Relaxed structures: Fm-3m TaC(100) on Im-3m Ta(110)

3 cells of TaC(100) on 4 of Ta(110), with [011] along [001]; the film is strained by +4.6% and −1.4% in the plane and −0.3% along its normal. The learned potential PET-MAD placed the film on the substrate, for up to three pairs of terminations. DFT then relaxed up to 6 Å on each side of the interface, with the rest of the substrate held and the rest of the film rigid, and the same atoms of each slab alone.

The strained slab of Fm-3m TaC(100) alone (18 C and 18 Ta atoms), relaxed in r2SCAN+rVV10:
36
Lattice="1.9018 2.6896 0 -7.6072 5.3791 0 0 0 25.6" pbc="T T F"
C -0.949 2.689 7.216
C -3.485 4.482 7.216
C -6.021 6.275 7.216
Ta -0.632 0.448 7.408
Ta -3.168 2.241 7.408
Ta -5.704 4.034 7.408
C -0.632 0.448 9.463
C -3.168 2.241 9.463
Ta -0.949 2.689 9.531
C -5.704 4.034 9.463
Ta -3.485 4.483 9.531
Ta -6.02 6.276 9.531
Ta -0.631 0.451 11.664
Ta -3.167 2.244 11.664
C -0.948 2.692 11.712
Ta -5.703 4.037 11.664
C -3.484 4.485 11.712
C -6.02 6.278 11.712
C -0.632 0.448 13.904
C -3.168 2.241 13.904
Ta -0.949 2.689 13.904
C -5.704 4.034 13.904
Ta -3.485 4.482 13.904
Ta -6.02 6.276 13.904
Ta -0.632 0.447 16.069
Ta -3.168 2.24 16.069
C -0.95 2.687 16.141
Ta -5.703 4.034 16.069
C -3.485 4.48 16.141
C -6.021 6.273 16.141
Ta -0.948 2.69 18.191
Ta -3.484 4.483 18.191
Ta -6.019 6.276 18.191
C 1.27 3.135 18.399
C -1.265 4.929 18.399
C -3.801 6.722 18.399
